Relaxed structures: amorphous Sb45Ge19S36

A learned potential made each cell by melting and quenching, and DFT then relaxed it at 0 K.

A cell of the glass, with its volume free (Ge19S35Sb44), relaxed in r2SCAN+rVV10:
98
Lattice="13.9571 0 0 0 13.9571 0 0 0 13.9571" pbc="T T T"
S 9.455 0.708 0.052
Ge 0.155 5.157 0.314
S 3.317 11.616 0.284
Sb 6.079 3.197 0.436
Sb 5.134 7.618 0.373
S 6.323 13.042 0.406
S 11.836 5.143 0.491
S 11.825 9.046 0.756
S 9.427 10.991 0.834
Ge 2.767 1.623 0.903
Sb 12.66 0.924 1.233
S 0.933 6.851 1.707
Ge 5.418 5.392 1.822
Ge 7.742 11.952 1.806
Sb 0.631 2.969 1.898
Sb 12.007 11.219 1.974
S 8.902 5.056 2.101
Sb 8.677 1.547 2.262
Ge 13.234 8.209 2.264
S 6.412 10.208 2.353
Sb 8.365 8.582 2.517
S 3.371 4.824 2.625
Sb 4.538 0.949 2.814
Ge 11.091 4.87 2.839
S 11.068 1.978 2.893
S 0.215 10.097 2.958
S 0.131 13.674 2.997
S 8.398 13.322 3.422
Sb 7.191 6.105 3.702
S 11.944 7.257 3.811
Sb 3.366 9.108 3.907
Sb 3.176 12.609 4.077
S 11.025 10.923 4.247
Sb 3.306 3.025 4.311
S 4.544 7.014 4.822
Ge 8.786 10.073 4.824
S 7.452 2.624 5.146
Sb 13.183 0.185 5.22
S 5.274 12.459 5.364
Sb 13.763 3.096 5.502
Ge 11.883 8.991 5.48
Sb 5.562 10.006 5.529
S 10.45 5.082 5.758
Sb 0.84 6.234 5.785
Sb 5.421 3.606 6.178
Sb 1.791 9.037 6.311
S 9.765 8.643 6.351
Ge 8.242 12.234 6.521
Sb 1.689 13.371 6.482
Sb 13.711 11.028 6.678
S 10.408 1.542 6.948
Sb 8.489 6.099 6.944
Ge 11.531 3.505 6.959
Ge 8.328 2.222 7.162
Sb 4.912 6.814 7.324
Sb 4.836 1.066 7.542
Sb 1.944 2.615 7.459
S 10.362 12.307 7.62
Sb 12.815 6.856 7.831
Sb 2.39 5.517 8.046
Sb 4.048 9.502 7.987
S 7.226 0.569 8.192
S 7.393 10.782 8.2
S 8.015 4.034 8.409
Sb 12.709 4.318 9.204
Ge 9.326 11.213 9.221
Ge 9.321 7.129 9.313
S 12.893 0.202 9.378
Sb 0.924 8.04 9.522
Sb 13.449 10.546 9.551
S 2.351 12.718 9.787
Sb 10.945 9.15 10.063
Sb 4.613 2.182 10.217
Sb 1.754 2.767 10.353
Sb 5.449 5.779 10.408
Ge 0.859 0.257 10.563
S 9.552 1.476 10.696
Sb 10.365 5.081 10.662
Sb 7.157 8.122 10.69
S 5.5 12.138 11.137
Ge 3.914 13.701 11.121
Ge 11.507 0.49 11.15
Sb 0.081 6.154 11.63
S 3.173 9.047 11.65
Sb 8.978 11.629 11.814
S 11.298 12.424 12.115
Sb 7.342 4.521 12.158
Sb 7.634 0.176 12.329
Sb 3.417 6.65 12.26
S 12.345 2.178 12.378
Sb 11.37 7.082 12.46
Ge 10.093 2.929 12.62
S 0.492 13.385 12.672
Ge 5.444 11 13.239
Sb 7.941 7.105 13.305
Ge 2.641 13.644 13.287
S 3.855 3.021 13.383
Sb 2.121 9.396 13.903

A cell of the glass, with its volume free (Ge19S37Sb46), relaxed in r2SCAN+rVV10:
102
Lattice="14.1941 0 0 0 14.1941 0 0 0 14.1941" pbc="T T T"
Sb 0.512 0.199 -0.001
Ge 11.08 3.704 0.177
S 0.527 9.21 0.177
Sb 10.605 11.66 0.207
Ge 13.292 12.195 0.204
Ge 10.87 8.074 0.265
Ge 13.583 3.787 0.703
Ge 7.182 7.07 0.908
S 13.515 6.131 1.022
Sb 8.521 3.792 1.079
Ge 5.902 10.49 1.347
Sb 2.11 3.313 1.409
S 12.516 1.286 1.619
S 5.388 8.275 1.659
S 11.188 9.729 1.992
Sb 3.72 11.926 2.101
Sb 5.573 14.112 2.092
S 14.102 11.717 2.254
S 8.348 5.899 2.421
Ge 13.575 9.501 2.417
Sb 9.542 13.942 2.449
S 7.664 10.568 2.752
Sb 5.308 2.889 2.879
Sb 1.853 1.049 3.106
Sb 1.993 5.698 3.115
Sb 9.629 2.469 3.39
S 13.112 3.99 3.553
Sb 13.264 1.533 3.913
Sb 2.384 9.046 3.947
Sb 7.372 12.705 3.948
Sb 4.709 5.752 4.032
S 11.27 13.101 3.97
S 13.144 7.296 4.541
Ge 7.293 2.731 4.644
Ge 3.497 2.307 4.804
Sb 5.08 8.532 4.929
Ge 10.073 11.571 5.197
Sb 2.151 11.732 5.247
Sb 13.337 5.11 5.729
S 12.357 10.55 5.711
Sb 2.68 4.709 5.754
S 9.739 8.048 6.049
Sb 10.437 4.896 6.074
Ge 11.915 8.35 6.052
S 4.452 11.743 6.143
Sb 7.095 0.667 6.361
Sb 10.639 2.053 6.427
Sb 1.739 7.975 6.587
Sb 7.051 4.597 6.861
Sb 4.332 0.983 7.049
S 0.486 2.211 6.953
S 13.151 13.544 7.029
Ge 1.317 14.133 7.124
S 4.156 7.966 7.21
S 10.033 12.742 7.413
S 7.464 10.118 7.832
Sb 1.265 10.623 7.831
S 12.659 7.655 8.064
Sb 8.41 2.45 8.218
Sb 12.091 11.511 8.205
Sb 12.727 1.511 8.324
Sb 9.67 9.284 8.345
S 7.37 6.53 8.414
Sb 4.098 10.657 8.436
Sb 4.666 3.399 8.515
Ge 11.126 5.927 8.452
Ge 7.961 12.228 8.743
S 12.663 4.499 9.406
Sb 1.717 0.285 9.844
Sb 9.163 6.939 10.015
Sb 4.327 13.331 9.987
Sb 2.302 3.054 10.249
S 4.627 5.925 10.444
S 9.155 11.168 10.507
S 9.111 0.211 10.646
Sb 6.187 1.962 10.604
Sb 2.303 6.654 10.648
S 12.473 12.736 10.747
S 2.64 9.114 10.791
Sb 9.972 2.488 11.133
Sb 13.541 0.728 11.532
S 5.766 10.699 11.508
S 7.792 3.594 11.612
Ge 12.761 5.076 11.578
S 13.471 7.218 11.62
Ge 10.311 12.778 11.717
Sb 6.123 7.229 11.876
Sb 4.028 2.521 12.516
S 10.756 5.113 12.526
S 14.167 3.676 12.569
Ge 13.75 10.489 12.553
Ge 4.317 14.031 12.609
Sb 4.152 9.273 12.757
S 11.346 9.816 12.775
S 2.428 6.355 13.114
Sb 7.339 11.231 13.348
S 10.646 1.673 13.389
Ge 0.387 7.126 13.594
Sb 2.618 12.293 13.636
Sb 6.774 14.131 13.67
S 6.101 5.627 13.786
S 8.46 8.391 13.866

A cell of the glass, with its volume free (Ge19S35Sb44), relaxed in r2SCAN+rVV10:
98
Lattice="14.0775 0 0 0 14.0775 0 0 0 14.0775" pbc="T T T"
Sb 0.354 5.598 0.103
Sb 5.064 10.291 0.299
Sb 6.153 12.949 0.426
S 2.185 3.94 0.503
Sb 10.916 3.672 1.042
Sb 11.03 8.977 1.274
Sb 8.53 5.272 1.419
Sb 6.711 2.91 1.621
Sb 13.45 10.583 1.796
Sb 2.89 12.961 1.884
S 1.558 6.996 1.972
Sb 13.938 0.569 2.186
Sb 3.759 1.516 2.535
S 8.198 1.243 2.579
S 12.467 4.82 2.593
Sb 8.015 9.346 2.739
Sb 9.491 11.825 2.8
Sb 4.854 5.925 2.914
Sb 11.233 1.407 3.002
Ge 14.061 8.263 3.036
Sb 5.332 10.303 3.145
Sb 6.947 13.143 3.223
Sb 1.379 2.568 3.715
Sb 11.593 7.391 3.701
S 6.406 4.257 3.9
S 2.236 11.92 4.087
Sb 2.358 5.312 4.28
S 5.088 1.244 4.645
S 11.52 9.783 4.588
Sb 12.314 3.448 4.758
Sb 13.911 12.584 4.84
Sb 5.187 7.961 4.933
S 0.927 8.631 5.068
Sb 8.053 8.113 5.35
Sb 10.795 13.543 5.596
Sb 9.858 4.641 5.736
Ge 13.416 10.081 5.828
Sb 7.738 10.96 5.939
Sb 8.186 0.588 6.079
Ge 5.77 3.363 6.117
Sb 4.091 11.814 6.061
Ge 3.893 0.369 6.339
S 3.45 4.037 6.35
Sb 1.825 2.061 6.707
S 6.527 5.623 6.781
Ge 10.286 11.192 7.033
Sb 14.027 5.917 7.068
S 0.526 13.457 7.101
Sb 11.844 1.23 7.589
Ge 11.353 6.005 7.561
Sb 9.327 2.647 7.785
S 10.749 8.143 7.865
S 6.298 11.638 7.931
S 5.12 0.837 8.223
Sb 3.068 8.423 8.24
Ge 12.536 9.601 8.154
Sb 2.114 11.848 8.224
Ge 7.48 13.592 8.521
S 0.129 4.116 8.712
Ge 0.432 8.029 8.676
Ge 5.781 6.186 8.756
S 6.617 8.255 8.894
S 9.506 12.141 9.059
S 3.598 6.203 9.166
Ge 2.143 1.659 9.524
S 10.868 5.011 9.565
Ge 11.216 13.589 9.586
Sb 3.758 13.601 9.924
S 6.939 4.808 10.111
S 0.05 1.02 10.216
Sb 13.094 11.663 10.241
Ge 12.955 4.971 10.361
S 3.497 9.718 10.354
Ge 5.61 9.037 10.71
S 2.709 3.444 10.86
Ge 14.056 7.128 10.889
S 10.325 0.814 11.207
S 6.856 10.725 11.402
S 11.539 10.326 11.635
Sb 8.103 13.907 11.578
Sb 5.399 2.409 11.754
Ge 6.667 5.666 12.164
Ge 13.936 1.756 12.312
S 12.809 3.747 12.277
S 1.65 6.551 12.278
S 5.368 7.493 12.337
Ge 13.053 8.832 12.336
Sb 0.895 12.495 12.399
S 7.579 1.906 12.855
Ge 2.118 2.53 12.852
S 8.709 5.665 13.029
S 5.204 4.375 13.238
S 3.785 1.094 13.273
Sb 7.772 9.565 13.429
S 11.943 7.401 13.674
Sb 1.065 9.934 13.676
Sb 12.809 13.838 13.697
Sb 8.94 12.168 13.982

A cell of the glass, with its volume free (Ge19S37Sb46), relaxed in r2SCAN+rVV10:
102
Lattice="14.2631 0 0 0 14.2631 0 0 0 14.2631" pbc="T T T"
Ge 0.602 9.168 0.296
Ge 8.482 7.656 0.499
Ge 7.22 2.339 0.675
Sb 3.27 6.362 0.758
Ge 9.651 2.71 0.922
Ge 2.863 10.061 0.872
S 11.022 0.97 1.105
Ge 8.911 10.012 1.069
S 13.013 10.201 1.103
Sb 3.375 12.657 1.235
Sb 2.597 3.634 1.426
S 6.911 11.149 1.438
Ge 8.374 13.317 1.436
Sb 14.109 4.502 1.59
S 6.325 4.2 1.663
S 6.583 0.563 1.825
Sb 0.598 12.936 1.906
Sb 0.859 7.124 2.051
S 8.817 6.834 2.577
Sb 12.169 8.413 2.587
Sb 5.374 7.904 2.918
Ge 7.945 4.828 3.039
Sb 11.551 12.7 3.047
S 9.656 3.383 3.101
Sb 1.121 1.065 3.306
Ge 3.248 9.467 3.273
Sb 10.117 10.195 3.478
Sb 6.596 10.471 3.845
Ge 3.34 4.123 3.977
Sb 4.036 11.954 3.973
S 4.29 2.039 4.095
Ge 13.922 11.782 4.171
Sb 8.902 13.062 4.176
Sb 12.686 1.563 4.346
Ge 13.84 4.029 4.264
Sb 1.548 7.943 4.708
Ge 13.548 9.404 4.672
S 7.188 5.001 5.127
Sb 4.954 6.091 5.185
Sb 7.865 1.263 5.29
S 1.545 3.998 5.403
Sb 12.521 5.965 5.659
Ge 1.162 0.206 5.829
S 0.806 12.265 6.067
Ge 4.493 1.545 6.243
Sb 9.885 8.286 6.228
S 5.991 14.148 6.189
S 13.562 1.201 6.622
Sb 10.332 4.3 6.614
S 11.361 11.713 6.793
Sb 4.512 10.613 7.036
Sb 8.429 10.635 7.039
Sb 12.398 9.474 7.141
S 5.124 3.404 7.244
S 6.427 9.052 7.224
S 9.197 0.825 7.322
S 2.758 0.644 7.368
S 2.798 8.907 7.537
S 13.744 6.245 7.763
Sb 9.024 6.322 8.242
Sb 0.248 4.022 8.597
S 11.505 3.573 8.675
Sb 11.846 13.313 8.655
Sb 8.022 2.414 8.801
S 2.408 5.237 8.986
Sb 5.181 6.898 9.385
Sb 3.793 3.256 9.489
Sb 9.778 10.297 9.584
Sb 2.01 9.977 9.672
S 6.26 0.918 9.768
S 13.472 11.771 9.761
Sb 4.618 11.189 9.869
S 9.871 12.721 9.938
Sb 11.132 5.656 10.133
S 0.125 0.811 10.378
S 5.493 4.725 10.53
Sb 10.015 1.778 10.856
Sb 3.494 13.678 10.872
Sb 7.444 7.587 11.029
S 13.82 4.147 11.061
Sb 3.375 8.057 11.36
Sb 7.594 10.451 11.41
Ge 14.106 13.125 11.437
Ge 0.707 2.373 11.934
Sb 9.193 4.367 11.895
Ge 6.61 0.828 11.966
S 2.829 2.669 12.208
S 1.829 12.322 12.187
Sb 14.064 8.029 12.293
S 8.704 0.399 12.542
Sb 1.828 5.933 12.49
Sb 10.358 7.717 12.74
S 5.22 13.48 12.662
S 6.107 2.741 13.035
Sb 10.111 10.615 13.008
S 12.636 13.073 13.068
Ge 12.04 1.116 13.207
Sb 4.853 9.578 13.326
Sb 6.164 6.978 13.559
S 12.44 6.908 13.773
S 14.164 1.844 13.935
S 10.619 4.282 13.953

A cell of the glass, with its volume free (Ge19S35Sb44), relaxed in r2SCAN+rVV10:
98
Lattice="14.0363 0 0 0 14.0363 0 0 0 14.0363" pbc="T T T"
Sb 11.183 12.484 0.028
Sb 0.285 1.874 0.12
Sb 4.979 0.758 0.168
Sb 4.319 6.384 0.182
S 6.533 2.617 0.653
Sb 10.928 8.288 0.659
S 12.487 3.384 0.776
Sb 9.798 0.963 0.967
Sb 13.198 10.02 1.017
Sb 6.805 10.083 1.062
S 13.698 13.901 1.405
Sb 2.78 8.196 1.745
Sb 2.348 3.015 1.917
S 3.549 0.898 2.215
Ge 9.866 4.804 2.241
Ge 9.126 9.518 2.323
Sb 5.141 4.804 2.486
Ge 11.546 6.633 2.634
Sb 8.028 13.465 2.567
Sb 7.68 6.323 2.665
S 13.669 5.796 2.822
Sb 10.384 11.823 2.778
Ge 11.012 2.641 2.909
Sb 4.676 9.953 3.005
Ge 0.246 0.008 3.624
Sb 0.122 9.728 3.744
Sb 1.916 11.98 3.937
Ge 1.115 2.303 4.141
Sb 3.149 6.039 4.215
Sb 13.003 3.947 4.342
Sb 8.521 8.271 4.639
Ge 8.291 0.824 4.844
Ge 11.123 7.687 4.81
S 12.396 13.825 4.861
S 5.154 12.96 4.991
S 6.578 2.265 5.053
Sb 5.083 7.94 5.099
S 10.09 2.254 5.229
Sb 11.826 10.276 5.312
Ge 4.625 4.266 5.701
Sb 0.893 7.829 5.891
Ge 6.941 11.703 5.915
Sb 9.179 4.565 6.073
Sb 2.803 2.271 6.284
Sb 5.312 0.728 6.6
Sb 11.819 5.87 6.635
S 8.348 13.524 6.622
Sb 1.656 12.087 6.79
Ge 13.47 13.714 6.897
Sb 3.177 9.125 7.002
Sb 13.74 9.97 7.461
Sb 13.039 2.257 7.624
S 4.626 5.634 7.6
S 7.92 6.846 7.928
S 1.409 5.294 8.012
S 11.851 12.459 7.991
S 5.822 11.578 8.078
S 11.298 7.83 8.3
Ge 9.275 3.592 8.55
Sb 10.552 1.295 8.816
Ge 2.439 3.272 8.845
S 7.048 3.255 8.92
Ge 6.422 5.408 8.857
S 9.106 10.896 9.211
Sb 2.838 7.198 9.334
Ge 9.634 6.991 9.419
S 0.391 2.367 9.635
Ge 7.228 12.046 9.709
S 7.616 0.194 9.827
S 0.895 12.289 9.908
Sb 13.838 5.595 9.966
S 0.543 7.954 9.961
S 3.834 0.32 10.074
S 9.975 4.945 10.219
Sb 12.555 12.568 10.362
Sb 3.884 11.37 10.744
S 5.881 6.001 10.902
S 12.208 10.186 10.93
Ge 4.471 2.504 10.951
Sb 6.22 8.483 11.071
Ge 9.992 10.194 11.127
S 9.388 8.025 11.393
S 3.748 8.905 11.391
Sb 1.857 0.015 11.51
S 1.668 4.979 11.525
Sb 11.195 1.572 11.636
S 6.217 11.507 11.646
Sb 8.435 0.661 12.16
Sb 6.967 3.076 12.277
S 12.436 6.071 12.57
S 9.229 11.23 12.934
S 2.903 12.22 12.857
S 3.375 2.178 13.007
Ge 11.318 4.051 12.964
Sb 1.155 8.821 13.373
Sb 0.66 5.872 13.604
Sb 6.915 7.552 13.8
S 9.45 4.778 14.011

A cell of the glass, with its volume free (Ge19S37Sb46), relaxed in r2SCAN+rVV10:
102
Lattice="14.3619 0 0 0 14.3619 0 0 0 14.3619" pbc="T T T"
S 9.918 3.274 0.077
S 10.596 9.1 0.306
Ge 10.366 5.473 0.389
S 0.207 8.443 0.405
S 3.918 2.71 0.558
S 1.943 5.652 0.791
Ge 1.835 3.406 0.876
S 10.547 12.676 0.903
Sb 7.67 2.693 0.961
Sb 12.217 10.837 1.013
S 14.1 13.639 1.244
Sb 13.311 1.753 1.272
Sb 12.812 5.096 1.379
Sb 8.414 6.825 1.58
S 1.629 10.856 1.999
S 3.386 13.97 2.31
S 4.529 8.908 2.62
Ge 1.395 13.016 2.562
S 0.884 2.558 2.721
Sb 8.591 0.554 2.777
Ge 7.632 4.606 2.834
Sb 13.049 7.321 3.08
S 6.479 12.288 3.074
Sb 10.882 2.186 3.337
Sb 5.078 5.226 3.413
Ge 3.244 10.466 3.581
Ge 4.409 12.713 3.949
Sb 6.154 7.8 4.242
Sb 1.267 6.605 4.258
Sb 7.805 10.825 4.58
Sb 11.43 5.449 4.735
S 0.962 12.996 4.762
Sb 13.674 11.112 4.866
Sb 7.106 1.593 5.086
Sb 3.026 2.119 5.126
Sb 8.92 4.009 5.106
Sb 1.539 9.275 5.232
Sb 12.09 0.682 5.424
Sb 10.046 12.742 5.523
Ge 5.087 3.82 5.778
Sb 4.718 0.047 6.066
Sb 13.346 3.688 6.083
S 7.767 6.008 6.266
Ge 14.227 6.267 6.525
Sb 11.905 7.585 6.521
S 6.406 11.101 6.585
Sb 4.838 8.075 6.843
Sb 3.376 5.675 6.86
S 9.596 9.499 6.979
Sb 8.174 14.208 7.127
S 13.284 11.19 7.232
Ge 10.465 1.085 7.513
Sb 0.637 0.254 7.732
Sb 1.714 2.889 7.669
Ge 10.955 11.459 7.844
Sb 2.526 9.38 7.88
Ge 7.772 10.003 8.122
S 9.95 3.138 8.269
Ge 12.029 3.984 8.413
Ge 3.259 11.982 8.508
Sb 7.955 5.752 8.707
Sb 3.252 0.816 8.962
Sb 5.813 3.686 9.077
Sb 0.253 6.845 9.116
Sb 11.723 6.487 9.185
S 11.296 14.243 9.228
Sb 6.312 8.061 9.345
S 8.212 11.809 9.469
Ge 13.333 0.744 9.727
Sb 3.883 5.715 9.698
S 4.772 10.828 9.952
S 12.946 2.952 10.23
S 1.559 11.685 10.222
Sb 1.31 4.493 10.318
S 5.983 14.205 10.846
S 9.183 8.778 11.25
Ge 3.065 10.456 11.321
Ge 9.032 11 11.382
Sb 2.295 1.631 11.645
S 2.44 8.33 11.619
S 12.814 8.96 11.576
S 11.086 11.887 11.705
Sb 6.722 3.064 11.801
Sb 14.178 13.859 11.919
S 7.539 5.414 12.149
Sb 4.044 13.751 12.344
S 8.996 0.49 12.644
S 10.914 6.089 12.597
Ge 10.935 8.32 12.621
Sb 4.109 3.867 12.686
Ge 7.164 13.604 12.668
S 12.27 0.692 13.037
S 7.58 11.445 13.015
Sb 14.075 10.332 13.14
Ge 10.681 13.493 13.207
S 5.823 8.326 13.287
S 3.496 10.965 13.453
S 0.452 2.728 13.626
Sb 0.019 6.238 13.628
Sb 3.451 8.503 13.92
Sb 6.224 6.055 14.099
S 5.657 14.156 14.207
